Relaxed structures from a DFT study of an O vacancy near the interface of monoclinic HfO2(001) on amorphous SiO2

They can include metastable forms and reference structures, such as a clean host or a free molecule. Learned potentials proposed many of the starting structures, and made any amorphous part.

A periodic cell (Hf50O177Si39, charge +2), relaxed in HSE06:
266
Lattice="11.4649 0 0 0.1224 11.5557 0 0 0 26.6217" pbc="T T T"
O 0.518 4.112 0.005
O 3.391 11.324 0.032
O 10.472 1.859 0.096
O 1.188 6.698 0.144
O 7.919 8.83 0.093
O 6.095 4.117 0.293
O 2.754 2.288 0.479
O 9.633 5.308 0.548
O 2.876 8.51 0.533
O 0.582 9.345 0.496
O 7.45 0.26 0.61
O 5.46 6.978 0.633
Hf 5.706 11.392 0.592
Hf 3.585 6.537 0.679
Hf 9.962 9.02 0.97
Hf 0.751 2.324 1.178
Hf 7.705 4.479 1.214
Hf 9.122 0.795 1.4
Hf 4.703 3.103 1.375
Hf 2.292 10.3 1.51
Hf 0.109 5.641 1.569
Hf 6.772 7.977 1.619
O 3.579 4.814 1.681
O 1.118 0.383 1.756
O 8.288 2.69 1.791
O 5.805 9.722 1.862
O 10.667 7.408 2.052
O 5.394 1.361 2.34
O 7.687 6.167 2.447
O 10.143 10.692 2.422
O 0.886 3.863 2.504
O 10.826 1.783 2.739
O 8.567 8.668 2.692
O 6.275 3.985 2.805
O 1.81 6.398 2.754
O 3.775 10.816 2.809
O 3.505 2.834 3.211
O 10.321 5.157 3.226
O 1.339 9.665 3.223
O 8.141 0.558 3.268
O 5.724 7.556 3.371
Hf 0.178 0.037 3.687
Hf 7.154 2.293 3.694
Hf 2.603 4.624 3.668
Hf 9.422 6.973 3.707
Hf 4.958 9.407 3.792
Hf 3.95 1.043 4.038
Hf 8.695 10.307 4.105
Hf 10.836 3.39 4.159
Hf 6.28 5.67 4.158
Hf 1.575 7.892 4.234
O 1.926 0.755 4.395
O 8.839 3.05 4.503
O 4.294 5.357 4.458
O 6.684 10.031 4.474
O 11.131 7.501 4.652
O 3.542 8.309 4.92
O 5.854 1.334 5.016
O 10.564 10.545 5.047
O 1.293 3.642 5.063
O 8.177 5.946 5.096
O 11.144 1.467 5.317
O 6.589 3.808 5.373
O 2.03 6.078 5.396
O 8.909 8.411 5.361
O 4.418 10.743 5.363
O 3.582 2.048 5.869
O 8.289 11.321 5.902
O 10.479 4.394 5.952
O 5.91 6.659 5.967
O 1.301 8.947 5.974
Hf 1.579 1.754 6.289
Hf 6.293 10.996 6.343
Hf 8.46 4.068 6.365
Hf 3.902 6.348 6.354
Hf 10.769 8.625 6.419
Hf 9.89 0.442 6.746
Hf 5.301 2.771 6.718
Hf 3.076 9.68 6.713
Hf 0.741 5.074 6.818
Hf 7.652 7.356 6.798
O 2.119 11.455 7.02
O 8.962 2.254 7.135
O 4.362 4.561 7.125
O 6.711 9.151 7.097
O 11.301 6.868 7.27
O 3.986 7.987 7.647
O 6.195 1.072 7.65
O 1.632 3.362 7.69
O 10.85 10.287 7.661
O 8.546 5.669 7.756
O 0.095 1.294 7.941
O 4.767 10.536 7.925
O 7.001 3.632 7.984
O 2.439 5.925 8.024
O 9.32 8.199 8.031
O 8.794 0.09 8.512
O 4.255 2.446 8.508
O 2.027 9.326 8.501
O 11.136 4.711 8.617
O 6.615 7.034 8.636
Hf 7.894 1.89 8.924
Hf 5.637 8.826 8.937
Hf 1.079 11.121 8.893
Hf 3.308 4.223 8.985
Hf 10.21 6.518 9.098
Hf 4.675 0.616 9.296
Hf 0.14 2.898 9.394
Hf 9.354 9.84 9.393
Hf 7.077 5.22 9.455
Hf 2.457 7.567 9.458
O 2.685 0.284 9.655
O 7.362 9.532 9.728
O 9.621 2.443 9.869
O 5.078 4.89 9.855
O 0.512 7.095 9.939
O 6.568 0.86 10.248
O 11.246 10.152 10.205
O 2.008 3.197 10.293
O 4.397 7.753 10.333
O 8.95 5.381 10.391
O 7.323 3.305 10.531
O 5.117 10.245 10.506
O 0.45 1.005 10.554
O 2.824 5.617 10.632
O 9.682 7.932 10.72
O 4.296 1.645 11.053
O 2.093 8.832 11.103
O 8.953 10.957 11.136
O 11.239 3.872 11.252
Hf 2.301 1.229 11.541
O 6.7 6.133 11.492
Hf 9.204 3.627 11.606
Hf 4.693 5.918 11.636
Hf 7.041 10.464 11.616
Hf 0.104 8.249 11.736
Hf 6.111 2.206 11.805
Hf 3.839 9.476 11.896
Hf 10.745 11.539 11.853
Hf 1.538 4.608 12.047
O 2.998 11.144 12.318
Hf 8.397 7.04 12.413
O 7.508 8.766 12.378
O 4.997 3.871 12.487
O 1.461 6.875 12.59
O 10.983 9.834 12.714
O 9.618 1.661 12.788
O 2.531 2.905 12.844
O 7.194 0.678 12.873
O 7.598 3.074 13.038
O 4.012 7.686 12.952
O 9.337 4.942 13.099
O 5.437 10.525 13.076
O 0.674 0.647 13.166
O 10.474 7.061 13.161
O 3.279 5.383 13.274
O 4.768 1.611 13.579
Si 3.985 3.123 13.552
O 0.452 4.774 13.649
Si 2.726 6.882 13.594
Si 8.235 1.71 13.65
Si 10.573 5.582 13.956
Si 5.028 0.069 14.239
O 1.605 9.83 14.267
O 8.099 6.933 14.376
Si 0.826 11.286 14.495
O 3.89 3.505 15.068
O 2.354 7.425 15.064
O 10.799 11 15.105
O 3.916 11.064 15.065
O 8.2 1.687 15.266
O 6.132 0.278 15.381
Si 1.637 8.805 15.539
O 10.433 5.398 15.555
O 8.987 9.094 15.601
O 1.522 0.423 15.724
Si 8.248 7.648 15.801
O 0.094 8.607 15.937
Si 10.386 9.737 16.052
Si 6.895 1.401 16.243
Si 2.91 11.143 16.312
O 6.013 2.76 16.438
O 6.776 7.827 16.408
Si 4.617 3.602 16.498
O 2.462 9.615 16.682
O 4.761 5.186 16.753
O 9.042 6.868 17.005
Si 10.283 5.842 17.106
O 3.563 2.991 17.543
O 3.441 0.342 17.563
O 0.171 6.569 17.616
O 10.322 10.225 17.572
O 7.228 0.78 17.693
O 4.606 7.726 17.688
Si 6.125 8.309 17.787
Si 4.226 6.165 17.934
O 6.397 9.887 17.856
O 10.054 4.664 18.238
O 2.652 6.034 18.167
Si 3.122 1.703 18.39
O 1.554 1.718 18.73
Si 7.087 11.074 18.707
Si 1.224 6.368 18.819
Si 10.121 10.56 19.125
O 5.043 5.639 19.226
O 6.727 7.673 19.167
O 8.521 10.704 19.378
O 10.809 0.353 19.455
O 4.042 1.72 19.701
Si 10.755 4.358 19.7
O 0.702 5.147 19.737
O 1.322 7.692 19.723
Si 0.432 1.46 19.869
O 5.987 11.348 19.855
O 11.046 2.812 20.015
Si 6.213 6.407 20.018
O 10.777 9.396 20.056
O 7.439 5.418 20.32
O 1.865 10.103 20.524
Si 0.764 8.907 20.595
Si 4.878 0.756 20.676
O 9.851 4.854 20.955
O 1.234 0.999 21.226
O 5.527 6.797 21.449
O 5.918 1.651 21.52
Si 8.375 4.972 21.553
Si 2.258 11.248 21.61
O 3.861 11.541 21.566
O 5.308 4.144 21.929
O 7.818 3.544 22.151
O 0.655 8.487 22.173
Si 6.318 2.953 22.346
Si 5.067 5.646 22.476
O 8.296 6.124 22.723
O 3.527 5.699 22.911
O 1.803 10.659 23.081
Si 0.89 9.368 23.503
O 5.949 5.808 23.831
O 6.076 2.466 23.892
Si 7.36 6.546 23.981
O 10.92 9.793 24.104
O 7.104 8.114 24.241
O 10.104 0.675 24.335
O 1.643 4.645 24.259
O 11.149 2.997 24.398
Si 3.171 5.089 24.357
O 3.514 1.412 24.536
O 8.348 10.322 24.469
O 10.668 5.52 24.746
O 1.579 8.529 24.729
Si 4.797 2.406 24.841
Si 9.848 10.732 24.823
O 4.087 3.85 24.86
Si 0.281 4.366 25.011
Si 11.046 1.624 25.183
Si 7.292 9.369 25.245
O 8.096 5.995 25.34
O 3.422 6.215 25.455
O 1.093 1.113 25.643
O 5.967 10.18 25.654
Si 9.644 6.202 25.781
Si 2.727 1.112 25.915
O 10.115 7.699 26.051
O 5.179 1.792 26.326
Si 1.43 8.223 26.298
O 9.946 10.778 26.455

A periodic cell (Hf50O177Si39, charge +1, net moment 1 μB), relaxed in HSE06:
266
Lattice="11.4649 0 0 0.1224 11.5557 0 0 0 26.6217" pbc="T T T"
O 0.53 4.089 0.031
O 10.495 1.836 0.104
O 7.924 8.825 0.099
O 3.43 11.309 0.072
O 1.174 6.705 0.154
O 6.13 4.123 0.295
O 2.873 8.561 0.319
O 2.778 2.28 0.495
O 9.643 5.301 0.538
O 0.581 9.322 0.512
O 7.459 0.247 0.619
Hf 5.703 11.39 0.628
O 5.45 6.978 0.708
Hf 3.555 6.625 0.803
Hf 9.978 9.016 0.97
Hf 0.779 2.268 1.204
Hf 7.733 4.482 1.228
Hf 9.128 0.79 1.403
Hf 4.725 3.133 1.379
Hf 0.124 5.611 1.572
Hf 2.372 10.185 1.558
O 3.595 4.831 1.711
Hf 6.786 7.983 1.651
O 1.175 0.341 1.777
O 8.306 2.688 1.798
O 5.807 9.72 1.865
O 10.65 7.377 2.021
O 5.449 1.409 2.354
O 10.136 10.689 2.409
O 0.906 3.824 2.522
O 7.72 6.167 2.452
O 10.833 1.764 2.736
O 1.787 6.359 2.749
O 8.589 8.667 2.702
O 6.295 4.004 2.811
O 3.821 10.921 2.816
O 3.532 2.844 3.224
O 10.34 5.141 3.23
O 8.152 0.562 3.278
O 1.283 9.713 3.263
O 5.81 7.569 3.44
Hf 0.206 0.017 3.669
Hf 7.152 2.292 3.688
Hf 2.619 4.62 3.675
Hf 9.463 6.972 3.704
Hf 4.884 9.383 3.773
Hf 3.967 1.055 4.043
Hf 8.682 10.303 4.098
Hf 10.853 3.369 4.157
Hf 6.304 5.679 4.165
Hf 1.683 7.919 4.185
O 1.935 0.777 4.41
O 8.852 3.049 4.499
O 4.313 5.373 4.462
O 6.664 10.039 4.451
O 11.19 7.54 4.595
O 5.865 1.328 5.029
O 3.599 8.273 5.049
O 10.556 10.551 5.046
O 1.306 3.64 5.08
O 8.203 5.939 5.104
O 11.152 1.468 5.326
O 6.602 3.793 5.376
O 2.05 6.075 5.392
O 8.937 8.396 5.361
O 4.4 10.732 5.364
O 3.593 2.046 5.895
O 8.288 11.303 5.912
O 10.494 4.384 5.953
O 5.938 6.619 6.01
O 1.338 8.956 5.951
Hf 1.59 1.744 6.287
Hf 6.292 10.976 6.316
Hf 8.476 4.06 6.351
Hf 3.919 6.351 6.359
Hf 10.815 8.622 6.375
Hf 9.902 0.427 6.724
Hf 5.316 2.761 6.718
Hf 3.097 9.667 6.735
Hf 0.763 5.067 6.798
Hf 7.682 7.349 6.791
O 2.132 11.447 7.031
O 8.966 2.24 7.127
O 4.366 4.546 7.128
O 6.715 9.133 7.093
O 11.31 6.858 7.242
O 10.87 10.28 7.65
O 6.205 1.056 7.653
O 1.646 3.357 7.701
O 3.997 7.967 7.708
O 8.564 5.659 7.759
O 0.103 1.29 7.942
O 4.781 10.522 7.929
O 7.016 3.626 7.986
O 2.447 5.919 8.023
O 9.344 8.194 8.025
O 8.817 0.083 8.512
O 4.277 2.44 8.525
O 2.025 9.314 8.507
O 11.152 4.708 8.613
O 6.65 7.033 8.655
Hf 7.908 1.877 8.909
Hf 5.658 8.812 8.936
Hf 1.088 11.116 8.882
Hf 3.32 4.213 8.975
Hf 10.226 6.512 9.077
Hf 4.694 0.604 9.289
Hf 0.155 2.894 9.38
Hf 7.094 5.21 9.442
Hf 9.372 9.833 9.371
Hf 2.481 7.557 9.451
O 2.7 0.271 9.656
O 7.383 9.533 9.723
O 9.634 2.44 9.863
O 5.091 4.891 9.853
O 0.526 7.098 9.922
O 6.583 0.848 10.248
O 11.257 10.139 10.2
O 2.02 3.186 10.296
O 8.962 5.377 10.39
O 4.418 7.742 10.359
O 0.462 0.996 10.548
O 7.335 3.295 10.527
O 5.134 10.233 10.507
O 2.833 5.607 10.627
O 9.693 7.919 10.719
O 4.312 1.627 11.059
O 2.108 8.826 11.102
O 8.967 10.95 11.133
O 11.251 3.868 11.248
Hf 2.316 1.216 11.53
O 6.713 6.121 11.5
Hf 9.215 3.623 11.592
Hf 4.707 5.918 11.626
Hf 7.057 10.457 11.605
Hf 0.115 8.244 11.718
Hf 6.126 2.199 11.796
Hf 10.755 11.53 11.839
Hf 3.852 9.466 11.894
Hf 1.551 4.596 12.035
O 3.014 11.137 12.326
Hf 8.41 7.03 12.394
O 7.52 8.757 12.37
O 5.008 3.86 12.483
O 1.466 6.866 12.576
O 11.005 9.828 12.707
O 9.632 1.65 12.787
O 2.542 2.893 12.842
O 7.204 0.67 12.872
O 7.612 3.068 13.035
O 4.014 7.691 12.97
O 9.347 4.938 13.088
O 5.451 10.513 13.077
O 0.687 0.645 13.156
O 10.485 7.059 13.162
O 3.288 5.381 13.266
Si 3.997 3.112 13.542
O 4.78 1.603 13.586
Si 8.246 1.702 13.643
O 0.466 4.77 13.646
Si 2.726 6.876 13.586
Si 10.584 5.575 13.941
Si 5.035 0.057 14.233
O 1.608 9.821 14.264
O 8.092 6.926 14.365
Si 0.829 11.278 14.477
O 3.9 3.51 15.057
O 2.332 7.409 15.059
O 10.795 11.003 15.078
O 3.923 11.057 15.065
O 8.204 1.679 15.262
O 6.138 0.259 15.378
O 10.425 5.38 15.54
Si 1.63 8.796 15.533
O 8.98 9.094 15.577
O 1.52 0.407 15.718
Si 8.244 7.647 15.783
O 11.551 8.62 15.944
Si 10.374 9.748 16.028
Si 6.897 1.389 16.233
Si 2.908 11.128 16.303
O 6.012 2.745 16.433
O 6.779 7.831 16.411
Si 4.618 3.587 16.489
O 2.465 9.599 16.675
O 4.774 5.166 16.765
O 9.044 6.87 16.988
Si 10.275 5.835 17.084
O 3.552 2.972 17.521
O 10.283 10.266 17.537
O 3.428 0.325 17.562
O 0.17 6.554 17.585
O 7.222 0.773 17.688
O 4.598 7.711 17.671
Si 6.112 8.304 17.785
Si 4.22 6.151 17.931
O 6.368 9.886 17.862
O 2.643 6.008 18.144
O 10.041 4.665 18.224
Si 3.103 1.692 18.376
O 1.532 1.712 18.707
Si 7.066 11.073 18.705
Si 1.218 6.362 18.792
Si 10.098 10.57 19.096
O 5.014 5.644 19.242
O 6.698 7.675 19.174
O 10.781 0.362 19.445
O 8.5 10.696 19.373
O 4.013 1.721 19.692
Si 10.738 4.364 19.69
O 0.682 5.16 19.728
O 1.328 7.701 19.669
Si 0.414 1.461 19.853
O 5.972 11.363 19.854
O 11.038 2.819 20
Si 6.183 6.413 20.035
O 10.768 9.389 19.99
O 7.413 5.426 20.321
Si 0.752 8.908 20.542
O 1.849 10.11 20.484
Si 4.854 0.766 20.673
O 9.826 4.852 20.939
O 1.216 0.996 21.206
O 5.883 1.678 21.507
O 5.502 6.804 21.466
Si 8.356 4.983 21.552
Si 2.234 11.239 21.591
O 3.837 11.539 21.554
O 5.274 4.163 21.958
O 7.79 3.559 22.148
O 0.613 8.477 22.108
Si 6.289 2.967 22.356
Si 5.056 5.666 22.518
O 8.298 6.146 22.707
O 3.537 5.754 23.004
O 1.763 10.632 23.044
Si 0.824 9.348 23.449
O 5.977 5.816 23.844
O 6.071 2.451 23.891
Si 7.381 6.567 23.985
O 10.851 9.796 24.018
O 7.114 8.133 24.243
O 10.124 0.68 24.335
O 1.674 4.653 24.306
O 11.201 2.977 24.412
Si 3.196 5.109 24.447
O 8.318 10.357 24.477
O 3.528 1.394 24.566
O 1.466 8.474 24.661
O 10.689 5.496 24.753
Si 9.831 10.74 24.808
Si 4.806 2.396 24.863
O 4.112 3.844 24.876
Si 0.308 4.351 25.041
Si 11.079 1.605 25.2
O 8.124 6.003 25.324
Si 7.287 9.382 25.265
O 3.448 6.186 25.581
O 1.119 1.079 25.664
O 5.961 10.184 25.676
Si 9.669 6.202 25.778
Si 2.753 1.084 25.954
O 10.129 7.706 26.023
Si 1.393 8.219 26.245
O 5.202 1.798 26.343
O 9.96 10.762 26.433

A periodic cell (Hf50O177Si39), relaxed in HSE06:
266
Lattice="11.4649 0 0 0.1224 11.5557 0 0 0 26.6217" pbc="T T T"
O 10.496 1.833 0.111
O 0.523 4.084 0.054
O 7.925 8.834 0.105
O 3.456 11.315 0.09
O 1.147 6.722 0.179
O 2.867 8.606 0.193
O 6.151 4.14 0.306
O 2.78 2.292 0.516
O 9.637 5.303 0.532
O 0.576 9.312 0.515
O 7.45 0.262 0.618
Hf 5.683 11.4 0.662
O 5.441 6.99 0.764
Hf 3.532 6.739 0.955
Hf 9.987 9.02 0.974
Hf 0.782 2.24 1.227
Hf 7.745 4.493 1.247
Hf 9.116 0.796 1.406
Hf 4.726 3.174 1.39
Hf 0.125 5.597 1.58
Hf 2.404 10.1 1.583
Hf 6.794 7.994 1.672
O 1.198 0.34 1.805
O 8.306 2.695 1.812
O 3.611 4.868 1.754
O 5.83 9.736 1.876
O 10.629 7.362 2.006
O 5.468 1.446 2.365
O 10.118 10.697 2.399
O 0.909 3.8 2.542
O 7.731 6.174 2.465
O 10.815 1.762 2.741
O 8.6 8.672 2.713
O 6.299 4.022 2.824
O 1.749 6.32 2.768
O 3.845 10.97 2.795
O 3.537 2.85 3.236
O 10.334 5.132 3.233
O 8.144 0.569 3.284
O 1.22 9.731 3.264
O 5.849 7.584 3.477
Hf 0.212 0.013 3.655
Hf 7.142 2.297 3.688
Hf 2.62 4.619 3.689
Hf 9.484 6.979 3.707
Hf 4.818 9.36 3.742
Hf 3.967 1.056 4.039
Hf 1.759 7.948 4.122
Hf 8.661 10.307 4.096
Hf 10.853 3.363 4.158
Hf 6.311 5.694 4.171
O 1.934 0.781 4.426
O 6.652 10.05 4.448
O 8.85 3.051 4.506
O 4.319 5.382 4.476
O 11.21 7.568 4.563
O 5.858 1.326 5.038
O 10.539 10.562 5.048
O 1.302 3.638 5.098
O 8.21 5.939 5.115
O 3.625 8.251 5.103
O 11.149 1.475 5.336
O 6.601 3.788 5.385
O 2.058 6.071 5.397
O 8.943 8.394 5.368
O 4.375 10.724 5.353
O 3.591 2.051 5.908
O 1.358 8.981 5.919
O 8.277 11.307 5.922
O 10.493 4.389 5.958
O 5.947 6.606 6.038
Hf 1.589 1.744 6.286
Hf 8.477 4.062 6.345
Hf 10.846 8.627 6.337
Hf 6.281 10.968 6.291
Hf 3.921 6.357 6.361
Hf 9.9 0.424 6.71
Hf 5.314 2.758 6.717
Hf 3.098 9.664 6.734
Hf 0.769 5.071 6.784
Hf 7.693 7.354 6.787
O 2.136 11.451 7.045
O 8.965 2.241 7.13
O 4.362 4.542 7.138
O 6.712 9.13 7.096
O 11.312 6.862 7.232
O 10.874 10.283 7.644
O 6.203 1.056 7.656
O 1.646 3.362 7.711
O 3.994 7.966 7.738
O 8.566 5.661 7.767
O 0.101 1.294 7.947
O 4.781 10.524 7.929
O 7.017 3.63 7.99
O 2.444 5.922 8.029
O 9.349 8.197 8.027
O 8.822 0.086 8.515
O 4.277 2.439 8.537
O 2.009 9.308 8.504
O 11.151 4.712 8.616
O 6.657 7.038 8.671
Hf 7.906 1.875 8.899
Hf 5.661 8.812 8.931
Hf 1.085 11.117 8.874
Hf 3.317 4.213 8.969
Hf 10.227 6.516 9.063
Hf 4.697 0.601 9.281
Hf 0.153 2.899 9.372
Hf 7.095 5.211 9.433
Hf 2.483 7.559 9.444
Hf 9.373 9.835 9.355
O 2.701 0.263 9.664
O 7.385 9.539 9.723
O 9.632 2.442 9.867
O 5.09 4.897 9.856
O 0.523 7.106 9.918
O 6.582 0.847 10.25
O 11.251 10.136 10.2
O 2.015 3.184 10.303
O 8.957 5.381 10.394
O 4.417 7.741 10.374
O 0.46 0.996 10.546
O 7.332 3.295 10.527
O 5.134 10.232 10.507
O 2.827 5.604 10.628
O 9.689 7.917 10.725
O 4.312 1.623 11.065
O 2.105 8.835 11.101
O 8.964 10.953 11.133
O 11.247 3.873 11.25
Hf 2.316 1.214 11.524
O 6.71 6.124 11.511
Hf 9.212 3.629 11.583
Hf 4.704 5.926 11.618
Hf 7.057 10.46 11.598
Hf 0.11 8.252 11.706
Hf 6.124 2.202 11.789
Hf 10.75 11.534 11.829
Hf 3.846 9.47 11.89
Hf 1.549 4.595 12.027
O 3.013 11.142 12.339
Hf 8.407 7.034 12.384
O 7.52 8.761 12.371
O 5.004 3.86 12.483
O 1.458 6.872 12.568
O 11.008 9.837 12.707
O 9.629 1.651 12.792
O 2.537 2.894 12.843
O 7.198 0.674 12.873
O 7.608 3.072 13.036
O 4.002 7.706 12.984
O 9.343 4.943 13.086
O 5.449 10.512 13.079
O 0.681 0.651 13.153
O 10.479 7.068 13.169
O 3.282 5.39 13.262
Si 3.993 3.112 13.537
O 4.773 1.604 13.596
Si 8.241 1.706 13.64
O 0.467 4.778 13.647
Si 2.714 6.882 13.58
Si 10.581 5.58 13.934
Si 5.026 0.056 14.229
O 1.596 9.82 14.264
O 8.074 6.931 14.364
Si 0.816 11.277 14.466
O 3.896 3.526 15.05
O 2.307 7.405 15.057
O 10.781 11.009 15.068
O 3.917 11.055 15.069
O 8.191 1.683 15.262
O 6.129 0.254 15.379
O 10.411 5.379 15.535
Si 1.613 8.794 15.53
O 8.963 9.1 15.578
O 1.506 0.402 15.714
Si 8.225 7.653 15.778
O 11.534 8.632 15.95
Si 10.356 9.759 16.02
Si 6.884 1.388 16.229
Si 2.893 11.122 16.297
O 5.994 2.74 16.437
O 6.767 7.846 16.423
Si 4.601 3.584 16.487
O 2.452 9.594 16.673
O 4.767 5.157 16.786
O 9.025 6.873 16.983
Si 10.255 5.836 17.074
O 3.522 2.963 17.503
O 10.257 10.297 17.522
O 3.403 0.318 17.564
O 0.148 6.557 17.577
O 7.206 0.775 17.687
O 4.572 7.709 17.66
Si 6.082 8.313 17.789
Si 4.195 6.151 17.935
O 6.323 9.898 17.872
O 2.617 6 18.131
O 10.02 4.667 18.215
Si 3.073 1.688 18.367
O 1.501 1.709 18.698
Si 7.038 11.082 18.709
Si 1.196 6.367 18.782
Si 10.071 10.58 19.084
O 6.651 7.694 19.19
O 4.969 5.666 19.264
O 8.473 10.692 19.367
O 10.744 0.374 19.45
O 1.32 7.715 19.643
O 3.98 1.728 19.684
Si 10.71 4.374 19.686
O 0.65 5.178 19.727
Si 0.388 1.467 19.852
O 5.957 11.392 19.864
O 11.021 2.831 19.996
O 10.749 9.391 19.956
Si 6.137 6.436 20.059
O 7.374 5.453 20.326
Si 0.733 8.917 20.518
O 1.825 10.122 20.464
Si 4.825 0.789 20.678
O 9.786 4.856 20.925
O 1.191 1.001 21.201
O 5.837 1.722 21.506
O 5.461 6.829 21.488
O 3.81 11.549 21.548
Si 8.322 5.01 21.554
Si 2.207 11.24 21.587
O 5.219 4.2 21.985
O 7.743 3.593 22.149
O 0.578 8.479 22.074
Si 6.241 3.004 22.372
Si 5.029 5.703 22.566
O 8.293 6.184 22.693
O 1.733 10.618 23.027
O 3.537 5.829 23.106
Si 0.777 9.34 23.428
O 6.043 2.475 23.898
O 5.996 5.831 23.854
Si 7.391 6.598 23.99
O 10.803 9.808 23.97
O 7.114 8.161 24.248
O 10.136 0.692 24.336
O 11.239 2.974 24.423
O 1.695 4.681 24.359
O 8.295 10.391 24.485
O 3.518 1.429 24.59
Si 3.206 5.173 24.557
O 1.388 8.44 24.624
O 10.695 5.488 24.759
Si 9.816 10.756 24.804
Si 4.793 2.429 24.897
O 4.126 3.888 24.93
Si 0.323 4.354 25.067
Si 11.095 1.604 25.215
O 8.139 6.019 25.31
Si 7.279 9.406 25.286
O 1.127 1.066 25.688
O 3.433 6.221 25.707
O 5.95 10.199 25.697
Si 9.679 6.21 25.779
Si 2.763 1.085 25.987
O 10.127 7.719 26.007
Si 1.375 8.217 26.219
O 5.203 1.823 26.363
O 9.964 10.761 26.421
